Relaxed crystal structures

Rb2PbCr2O8 (R-3m), relaxed in r2SCAN+rVV10:
{"group": "R-3m", "cell": {"a": 5.708, "c": 21.638}, "sites": [["Rb", "6c", 0, 0, 0.1978], ["Pb", "3a", 0, 0, 0], ["Cr", "6c", 0, 0, 0.3976], ["O", "6c", 0, 0, 0.3229], ["O", "18h", 0.1579, 0.8421, 0.5777]]}

Rb2Mg(CO3)2 (R-3m), relaxed in r2SCAN+rVV10:
{"group": "R-3m", "cell": {"a": 5.216, "c": 17.917}, "sites": [["Mg", "3a", 0, 0, 0], ["Rb", "6c", 0, 0, 0.2089], ["C", "6c", 0, 0, 0.3991], ["O", "18h", 0.1906, 0.8094, 0.0672]]}

RbMn3AlO8 (R-3m), relaxed in r2SCAN+rVV10:
{"group": "R-3m", "cell": {"a": 5.659, "c": 20.212}, "sites": [["Rb", "3b", 0, 0, 0.5], ["Al", "3a", 0, 0, 0], ["Mn", "9e", 0.5, 0, 0], ["O", "18h", 0.1674, 0.8326, 0.0476], ["O", "6c", 0, 0, 0.2848]]}

RbNi3AlO8 (R-3m), relaxed in r2SCAN+rVV10:
{"group": "R-3m", "cell": {"a": 5.549, "c": 20.189}, "sites": [["Rb", "3b", 0, 0, 0.5], ["Al", "3a", 0, 0, 0], ["Ni", "9e", 0.5, 0, 0], ["O", "18h", 0.1685, 0.8315, 0.0476], ["O", "6c", 0, 0, 0.2863]]}

RbC3F (R-3m), relaxed in r2SCAN+rVV10:
{"group": "R-3m", "cell": {"a": 4.298, "c": 28.02}, "sites": [["C", "18f", 0.3331, 0, 0], ["Rb", "6c", 0, 0, 0.114], ["F", "6c", 0, 0, 0.2135]]}

RbCoMn3O8 (R-3m), relaxed in r2SCAN+rVV10:
{"group": "R-3m", "cell": {"a": 5.64, "c": 20.31}, "sites": [["Rb", "3b", 0, 0, 0.5], ["Co", "3a", 0, 0, 0], ["Mn", "9e", 0.5, 0, 0], ["O", "18h", 0.1679, 0.8321, 0.0479], ["O", "6c", 0, 0, 0.2847]]}

RbMn3CrO8 (R-3m), relaxed in r2SCAN+rVV10:
{"group": "R-3m", "cell": {"a": 5.715, "c": 20.318}, "sites": [["Rb", "3b", 0, 0, 0.5], ["Cr", "3a", 0, 0, 0], ["Mn", "9e", 0.5, 0, 0], ["O", "18h", 0.1719, 0.8281, 0.048], ["O", "6c", 0, 0, 0.285]]}

RbAl3TeO8 (R-3m), relaxed in r2SCAN+rVV10:
{"group": "R-3m", "cell": {"a": 5.767, "c": 20.392}, "sites": [["Rb", "3b", 0, 0, 0.5], ["Te", "3a", 0, 0, 0], ["Al", "9e", 0.5, 0, 0], ["O", "18h", 0.1636, 0.8364, 0.0496], ["O", "6c", 0, 0, 0.2925]]}

RbCoMn3O8 (Cm), relaxed in r2SCAN+rVV10:
{"group": "Cm", "cell": {"a": 13.54, "b": 2.876, "c": 9.765, "beta": 135.09}, "sites": [["Rb", "2a", 0.5, 0, 0], ["Co", "2a", 0.3475, 0, 0.1816], ["Mn", "2a", 0.6593, 0, 0.8245], ["Mn", "2a", 0.8354, 0, 0.4775], ["Mn", "2a", 0.1663, 0, 0.5148], ["O", "2a", 0.152, 0, 0.9456], ["O", "2a", 0.8498, 0, 0.0545], ["O", "2a", 0.8003, 0, 0.6403], ["O", "2a", 0.2007, 0, 0.3555], ["O", "2a", 0.5428, 0, 0.3861], ["O", "2a", 0.4603, 0, 0.6138], ["O", "2a", 0.8252, 0, 0.2815], ["O", "2a", 0.1778, 0, 0.7189]]}

RbCoMn3O8 (R3m), relaxed in r2SCAN+rVV10:
{"group": "R3m", "cell": {"a": 5.634, "c": 20.229}, "sites": [["Rb", "3a", 0, 0, 0.1667], ["Co", "3a", 0, 0, -0.0004], ["Mn", "9b", 0.5, 0.5, 0.0013], ["O", "9b", 0.8334, 0.1666, 0.0488], ["O", "9b", 0.1687, 0.8313, 0.9525], ["O", "3a", 0, 0, 0.3836], ["O", "3a", 0, 0, 0.619]]}

RbNi3AlO8 (Cm), relaxed in r2SCAN+rVV10:
{"group": "Cm", "cell": {"a": 13.443, "b": 2.852, "c": 9.55, "beta": 135.09}, "sites": [["Rb", "2a", 0.5, 0, 0], ["Al", "2a", 0.3501, 0, 0.1881], ["Ni", "2a", 0.6549, 0, 0.818], ["Ni", "2a", 0.835, 0, 0.4838], ["Ni", "2a", 0.1707, 0, 0.5186], ["O", "2a", 0.1509, 0, 0.9414], ["O", "2a", 0.8459, 0, 0.0511], ["O", "2a", 0.8008, 0, 0.6451], ["O", "2a", 0.2043, 0, 0.3594], ["O", "2a", 0.5478, 0, 0.3821], ["O", "2a", 0.457, 0, 0.6251], ["O", "2a", 0.8333, 0, 0.2928], ["O", "2a", 0.1805, 0, 0.7212]]}

RbNi3AlO8 (R3m), relaxed in r2SCAN+rVV10:
{"group": "R3m", "cell": {"a": 5.544, "c": 20.283}, "sites": [["Rb", "3a", 0, 0, 0.1667], ["Al", "3a", 0, 0, -0.0035], ["Ni", "9b", 0.5, 0.5, -0.0009], ["O", "9b", 0.8325, 0.1675, 0.046], ["O", "9b", 0.1693, 0.8307, 0.9509], ["O", "3a", 0, 0, 0.3792], ["O", "3a", 0, 0, 0.6188]]}
